Relaxed structures from a DFT study of Ru(cyclo[C(CHCH3)CHCHCHCHCH])(CH2CHCHCH2) adsorbed on Ru(10-11)

They can include metastable forms and reference structures, such as a clean host or a free molecule. Learned potentials proposed many of the starting structures, and made any amorphous part.

A slab (C12H15Ru97), relaxed in rev-vdW-DF2 with the first 48 atoms held:
124
Lattice="12.7002 0 0 -2.2867 12.4927 0 0 0 25" pbc="T T F"
Ru -0.196 1.928 6
Ru 6.154 1.928 6
Ru 1.54 4.01 6
Ru 7.89 4.01 6
Ru 3.275 6.092 6
Ru 9.625 6.092 6
Ru -1.339 8.174 6
Ru 5.011 8.174 6
Ru 0.396 10.256 6
Ru 6.746 10.256 6
Ru 2.132 12.338 6
Ru 8.482 12.338 6
Ru 2.401 1.528 6.343
Ru 8.751 1.528 6.343
Ru 4.136 3.61 6.343
Ru 10.486 3.61 6.343
Ru -0.478 5.692 6.343
Ru 5.872 5.692 6.343
Ru 1.257 7.774 6.343
Ru 7.607 7.774 6.343
Ru 2.993 9.856 6.343
Ru 9.343 9.856 6.343
Ru -1.622 11.938 6.343
Ru 4.728 11.938 6.343
Ru 4.419 1.61 8.058
Ru 10.769 1.61 8.058
Ru -0.196 3.692 8.058
Ru 6.154 3.692 8.058
Ru 1.54 5.774 8.058
Ru 7.89 5.774 8.058
Ru 3.275 7.856 8.058
Ru 9.625 7.856 8.058
Ru -1.339 9.939 8.058
Ru 5.011 9.939 8.058
Ru 0.396 12.021 8.058
Ru 6.746 12.021 8.058
Ru 0.665 1.21 8.401
Ru 7.015 1.21 8.401
Ru 2.401 3.292 8.401
Ru 8.751 3.292 8.401
Ru 4.136 5.374 8.401
Ru 10.486 5.374 8.401
Ru -0.478 7.456 8.401
Ru 5.872 7.456 8.401
Ru 1.257 9.539 8.401
Ru 7.607 9.539 8.401
Ru 2.993 11.621 8.401
Ru 9.343 11.621 8.401
Ru 2.67 1.296 10.144
Ru 4.406 3.354 10.092
Ru 10.746 3.388 10.15
Ru 6.136 5.472 10.114
Ru 7.901 7.55 10.115
Ru 9.63 9.634 10.139
Ru 9.007 1.317 10.181
Ru -0.209 5.472 10.162
Ru 1.551 7.529 10.17
Ru 3.27 9.616 10.158
Ru -1.348 11.702 10.151
Ru 5.001 11.724 10.156
Ru 5.286 0.891 10.485
Ru 11.604 0.91 10.481
Ru 0.634 2.987 10.492
Ru 6.984 3.004 10.524
Ru 2.388 5.046 10.469
Ru 8.721 5.056 10.502
Ru 4.144 7.138 10.499
Ru 10.486 7.139 10.477
Ru -0.468 9.218 10.477
Ru 5.868 9.254 10.469
Ru 1.254 11.305 10.476
Ru 7.598 11.333 10.473
Ru 0.96 0.953 12.143
Ru 2.689 3.016 12.124
Ru 4.322 5.024 12.132
Ru 10.78 5.13 12.14
Ru -0.186 7.224 12.137
Ru 1.576 9.291 12.136
Ru 7.93 9.31 12.121
Ru 3.294 11.347 12.143
Ru 9.666 11.359 12.14
Ru 7.325 0.965 12.228
Ru 9.002 3.082 12.197
Ru 6.263 7.359 12.156
Ru 9.942 0.549 12.433
Ru 3.506 0.552 12.414
Ru 11.617 2.63 12.413
Ru 8.786 6.868 12.417
Ru 10.493 8.915 12.422
Ru -0.475 10.984 12.427
Ru 5.869 10.962 12.419
Ru 5.244 2.624 12.482
Ru 0.652 4.704 12.512
Ru 4.171 8.913 12.482
Ru 6.958 4.831 12.557
Ru 2.433 6.762 12.574
Ru 4.84 6.474 13.871
C 7.88 1.643 14.321
C 8.627 2.903 14.334
C 6.437 1.683 14.394
C 7.895 4.157 14.523
C 5.726 2.938 14.562
C 0.156 5.109 14.588
C 1.528 5.518 14.622
H 5.925 0.778 14.725
C 6.477 4.19 14.74
C 1.986 6.892 14.684
H 8.368 0.775 14.78
H 9.614 2.866 14.811
H -0.609 5.879 14.754
H 1.201 7.653 14.813
H 2.276 4.754 14.859
H 8.491 4.994 14.892
H -0.085 4.143 15.042
H 4.765 2.881 15.086
C 3.325 7.182 15.248
C 5.791 5.315 15.416
H 3.471 8.256 15.444
H 7.383 6.816 15.569
H 4.955 4.928 16.022
C 6.64 6.306 16.201
H 3.559 6.594 16.154
H 6.009 7.085 16.654
H 7.183 5.802 17.023

A slab (C12H15Ru97), relaxed in rev-vdW-DF2 with the first 48 atoms held:
124
Lattice="12.7002 0 0 -2.2867 12.4927 0 0 0 25" pbc="T T F"
Ru -0.196 1.928 6
Ru 6.154 1.928 6
Ru 1.54 4.01 6
Ru 7.89 4.01 6
Ru 3.275 6.092 6
Ru 9.625 6.092 6
Ru -1.339 8.174 6
Ru 5.011 8.174 6
Ru 0.396 10.256 6
Ru 6.746 10.256 6
Ru 2.132 12.338 6
Ru 8.482 12.338 6
Ru 2.401 1.528 6.343
Ru 8.751 1.528 6.343
Ru 4.136 3.61 6.343
Ru 10.486 3.61 6.343
Ru -0.478 5.692 6.343
Ru 5.872 5.692 6.343
Ru 1.257 7.774 6.343
Ru 7.607 7.774 6.343
Ru 2.993 9.856 6.343
Ru 9.343 9.856 6.343
Ru -1.622 11.938 6.343
Ru 4.728 11.938 6.343
Ru 4.419 1.61 8.058
Ru 10.769 1.61 8.058
Ru -0.196 3.692 8.058
Ru 6.154 3.692 8.058
Ru 1.54 5.774 8.058
Ru 7.89 5.774 8.058
Ru 3.275 7.856 8.058
Ru 9.625 7.856 8.058
Ru -1.339 9.939 8.058
Ru 5.011 9.939 8.058
Ru 0.396 12.021 8.058
Ru 6.746 12.021 8.058
Ru 0.665 1.21 8.401
Ru 7.015 1.21 8.401
Ru 2.401 3.292 8.401
Ru 8.751 3.292 8.401
Ru 4.136 5.374 8.401
Ru 10.486 5.374 8.401
Ru -0.478 7.456 8.401
Ru 5.872 7.456 8.401
Ru 1.257 9.539 8.401
Ru 7.607 9.539 8.401
Ru 2.993 11.621 8.401
Ru 9.343 11.621 8.401
Ru 2.661 1.289 10.088
Ru 10.761 3.386 10.145
Ru 6.163 5.463 10.129
Ru 9.618 9.622 10.148
Ru -1.348 11.709 10.135
Ru 9.011 1.302 10.156
Ru 4.409 3.381 10.154
Ru -0.191 5.44 10.181
Ru 1.556 7.537 10.165
Ru 7.891 7.549 10.152
Ru 3.256 9.636 10.163
Ru 4.996 11.715 10.158
Ru 5.245 0.91 10.494
Ru 11.615 0.906 10.477
Ru 0.659 2.963 10.46
Ru 6.986 2.988 10.483
Ru 2.395 5.066 10.511
Ru 8.759 5.065 10.492
Ru 4.144 7.147 10.466
Ru 10.503 7.127 10.485
Ru -0.477 9.218 10.473
Ru 5.862 9.235 10.481
Ru 1.25 11.312 10.48
Ru 7.598 11.31 10.473
Ru 0.975 0.94 12.113
Ru 7.322 0.959 12.134
Ru 2.594 2.965 12.147
Ru 9.03 3.028 12.14
Ru -0.175 7.218 12.147
Ru 6.183 7.209 12.132
Ru 9.639 11.367 12.144
Ru 10.748 5.125 12.196
Ru 4.483 5.231 12.173
Ru 1.563 9.321 12.153
Ru 7.913 9.296 12.151
Ru 3.295 11.375 12.155
Ru 9.889 0.578 12.421
Ru 11.606 2.612 12.409
Ru 7.007 4.757 12.424
Ru 8.737 6.84 12.443
Ru 4.167 8.933 12.415
Ru 10.476 8.928 12.417
Ru -0.512 11.006 12.406
Ru 5.873 10.992 12.424
Ru 3.567 0.566 12.534
Ru 5.274 2.689 12.489
Ru 2.514 6.852 12.55
Ru 0.673 4.616 12.591
Ru 2.976 4.555 13.961
C -0.582 7.511 14.202
C 0.79 7.976 14.216
C 10.465 5.607 14.295
C -0.856 6.088 14.335
H 0.933 9.07 14.346
C 4.338 1.606 14.359
H 5.394 2.041 14.408
H 9.759 6.475 14.412
C 4.314 0.159 14.497
H -1.384 8.224 14.49
C 1.872 7.114 14.649
H 3.003 12.152 14.594
C 0.255 5.197 14.668
C 3.325 2.464 14.993
H 10.633 3.553 15.035
H 8.989 4.196 14.991
C 1.563 5.75 15.088
H 1.245 12.202 15.119
H 2.354 1.982 15.158
H -0.039 4.276 15.183
C 10.037 4.465 15.196
H 2.705 7.618 15.151
C 3.636 3.615 15.766
H 4.688 3.895 15.898
H 1.863 5.519 16.122
H 10.118 4.75 16.263
H 2.986 3.855 16.612

A slab (C12H15Ru97), relaxed in rev-vdW-DF2 with the first 48 atoms held:
124
Lattice="12.7002 0 0 -2.2867 12.4927 0 0 0 25" pbc="T T F"
Ru -0.196 1.928 6
Ru 6.154 1.928 6
Ru 1.54 4.01 6
Ru 7.89 4.01 6
Ru 3.275 6.092 6
Ru 9.625 6.092 6
Ru -1.339 8.174 6
Ru 5.011 8.174 6
Ru 0.396 10.256 6
Ru 6.746 10.256 6
Ru 2.132 12.338 6
Ru 8.482 12.338 6
Ru 2.401 1.528 6.343
Ru 8.751 1.528 6.343
Ru 4.136 3.61 6.343
Ru 10.486 3.61 6.343
Ru -0.478 5.692 6.343
Ru 5.872 5.692 6.343
Ru 1.257 7.774 6.343
Ru 7.607 7.774 6.343
Ru 2.993 9.856 6.343
Ru 9.343 9.856 6.343
Ru -1.622 11.938 6.343
Ru 4.728 11.938 6.343
Ru 4.419 1.61 8.058
Ru 10.769 1.61 8.058
Ru -0.196 3.692 8.058
Ru 6.154 3.692 8.058
Ru 1.54 5.774 8.058
Ru 7.89 5.774 8.058
Ru 3.275 7.856 8.058
Ru 9.625 7.856 8.058
Ru -1.339 9.939 8.058
Ru 5.011 9.939 8.058
Ru 0.396 12.021 8.058
Ru 6.746 12.021 8.058
Ru 0.665 1.21 8.401
Ru 7.015 1.21 8.401
Ru 2.401 3.292 8.401
Ru 8.751 3.292 8.401
Ru 4.136 5.374 8.401
Ru 10.486 5.374 8.401
Ru -0.478 7.456 8.401
Ru 5.872 7.456 8.401
Ru 1.257 9.539 8.401
Ru 7.607 9.539 8.401
Ru 2.993 11.621 8.401
Ru 9.343 11.621 8.401
Ru 2.682 1.28 10.121
Ru 6.151 5.469 10.14
Ru 1.524 7.547 10.126
Ru 7.883 7.548 10.15
Ru 3.247 9.641 10.11
Ru -1.355 11.707 10.148
Ru 5.015 11.711 10.133
Ru 9.024 1.291 10.16
Ru 4.41 3.372 10.182
Ru 10.767 3.387 10.153
Ru -0.189 5.459 10.156
Ru 9.612 9.62 10.156
Ru 5.276 0.897 10.453
Ru 11.623 0.903 10.482
Ru 0.676 2.982 10.488
Ru 6.984 2.994 10.477
Ru 2.398 5.061 10.507
Ru 8.737 5.067 10.479
Ru 4.131 7.137 10.494
Ru 10.47 7.136 10.484
Ru -0.494 9.219 10.474
Ru 5.86 9.224 10.503
Ru 1.241 11.308 10.459
Ru 7.604 11.29 10.487
Ru 0.961 0.949 12.128
Ru 7.349 0.948 12.125
Ru 9.047 3.045 12.138
Ru 10.803 5.114 12.146
Ru -0.149 7.189 12.13
Ru 1.535 9.324 12.116
Ru 3.286 11.38 12.084
Ru 9.65 11.372 12.142
Ru 2.662 3.03 12.22
Ru 4.42 5.116 12.187
Ru 6.143 7.184 12.22
Ru 7.912 9.273 12.202
Ru 3.532 0.522 12.433
Ru 9.911 0.606 12.431
Ru 11.615 2.663 12.429
Ru 7.028 4.715 12.419
Ru 8.774 6.785 12.422
Ru 10.501 8.897 12.419
Ru 4.117 8.957 12.434
Ru -0.497 10.98 12.422
Ru 0.658 4.697 12.521
Ru 2.459 6.905 12.543
Ru 5.901 11 12.51
Ru 5.307 2.612 12.562
Ru 2.666 4.873 14.018
C 4.921 1.209 14.204
H 4.036 0.489 14.341
C 5.601 7.359 14.342
C 6.835 8.108 14.294
C 6.847 9.565 14.353
H 5.843 0.702 14.509
C 4.31 8.055 14.459
C 5.582 10.253 14.537
C 3.034 7.285 14.631
C 4.337 9.487 14.571
C 4.659 2.54 14.692
H 7.729 7.607 14.684
H 2.524 2.14 14.825
H 5.655 6.349 14.768
H 7.739 10.037 14.774
H 1.574 8.89 14.907
C 3.278 2.92 14.994
H 3.458 9.999 14.967
H 5.603 11.193 15.104
H 3.309 6.34 15.211
H 5.444 3.06 15.252
C 1.923 7.974 15.417
H 1.048 7.317 15.506
C 2.954 3.965 15.908
H 1.983 3.93 16.415
H 2.26 8.253 16.434
H 3.761 4.424 16.492

A slab (C12H15Ru97), relaxed in rev-vdW-DF2 with the first 48 atoms held:
124
Lattice="12.7002 0 0 -2.2867 12.4927 0 0 0 25" pbc="T T F"
Ru -0.196 1.928 6
Ru 6.154 1.928 6
Ru 1.54 4.01 6
Ru 7.89 4.01 6
Ru 3.275 6.092 6
Ru 9.625 6.092 6
Ru -1.339 8.174 6
Ru 5.011 8.174 6
Ru 0.396 10.256 6
Ru 6.746 10.256 6
Ru 2.132 12.338 6
Ru 8.482 12.338 6
Ru 2.401 1.528 6.343
Ru 8.751 1.528 6.343
Ru 4.136 3.61 6.343
Ru 10.486 3.61 6.343
Ru -0.478 5.692 6.343
Ru 5.872 5.692 6.343
Ru 1.257 7.774 6.343
Ru 7.607 7.774 6.343
Ru 2.993 9.856 6.343
Ru 9.343 9.856 6.343
Ru -1.622 11.938 6.343
Ru 4.728 11.938 6.343
Ru 4.419 1.61 8.058
Ru 10.769 1.61 8.058
Ru -0.196 3.692 8.058
Ru 6.154 3.692 8.058
Ru 1.54 5.774 8.058
Ru 7.89 5.774 8.058
Ru 3.275 7.856 8.058
Ru 9.625 7.856 8.058
Ru -1.339 9.939 8.058
Ru 5.011 9.939 8.058
Ru 0.396 12.021 8.058
Ru 6.746 12.021 8.058
Ru 0.665 1.21 8.401
Ru 7.015 1.21 8.401
Ru 2.401 3.292 8.401
Ru 8.751 3.292 8.401
Ru 4.136 5.374 8.401
Ru 10.486 5.374 8.401
Ru -0.478 7.456 8.401
Ru 5.872 7.456 8.401
Ru 1.257 9.539 8.401
Ru 7.607 9.539 8.401
Ru 2.993 11.621 8.401
Ru 9.343 11.621 8.401
Ru 2.685 1.282 10.131
Ru 6.172 5.464 10.105
Ru 7.867 7.567 10.082
Ru 3.274 9.631 10.144
Ru 9.603 9.64 10.105
Ru -1.352 11.707 10.144
Ru 9.022 1.292 10.155
Ru 4.414 3.381 10.166
Ru 10.765 3.379 10.159
Ru -0.206 5.463 10.181
Ru 1.546 7.544 10.156
Ru 5.004 11.702 10.152
Ru 5.274 0.902 10.476
Ru 11.623 0.906 10.484
Ru 0.668 2.995 10.479
Ru 7.007 2.981 10.473
Ru 2.381 5.079 10.497
Ru 8.768 5.075 10.495
Ru 10.484 7.138 10.523
Ru 4.125 7.151 10.46
Ru -0.492 9.195 10.498
Ru 5.866 9.225 10.475
Ru 1.26 11.297 10.479
Ru 7.599 11.308 10.479
Ru 0.992 0.943 12.128
Ru 7.322 0.942 12.142
Ru 9.029 3.01 12.138
Ru 6.206 7.18 12.099
Ru 1.584 9.321 12.13
Ru 7.917 9.284 12.104
Ru 3.294 11.369 12.136
Ru 9.661 11.352 12.134
Ru 2.708 3.046 12.194
Ru 4.475 5.098 12.178
Ru 10.725 5.106 12.191
Ru -0.162 7.216 12.183
Ru 3.543 0.577 12.425
Ru 9.885 0.557 12.427
Ru 5.296 2.635 12.446
Ru 11.621 2.59 12.42
Ru 6.999 4.728 12.399
Ru -0.473 11.006 12.421
Ru 5.878 10.985 12.423
Ru 0.666 4.608 12.527
Ru 8.718 6.827 12.523
Ru 2.488 6.872 12.482
Ru 10.489 8.923 12.531
Ru 4.168 8.877 12.562
Ru 2.73 5.021 13.995
C -0.381 7.074 14.334
C 10.536 5.316 14.372
C -0.766 5.666 14.403
C 9.508 6.353 14.48
C 9.902 7.745 14.547
C -1.408 8.109 14.455
H 11.744 2.776 14.603
C 0.249 4.634 14.64
C 4.811 9.069 14.632
H 5.152 6.37 14.699
C 3.79 8.061 14.664
H 10.255 4.337 14.767
H 0.591 7.312 14.782
H 5.847 8.758 14.799
C 4.118 6.65 14.933
H -1.096 9.046 14.927
H 8.592 6.068 15.011
H 2.798 8.381 15.007
H 9.218 8.445 15.028
H 4.561 10.054 15.034
C -0.179 3.299 15.222
H 0.675 2.614 15.296
H 1.08 5.068 15.268
C 3.406 5.84 15.855
H 12.057 3.411 16.22
H 3.952 5.032 16.358
H 2.602 6.289 16.45
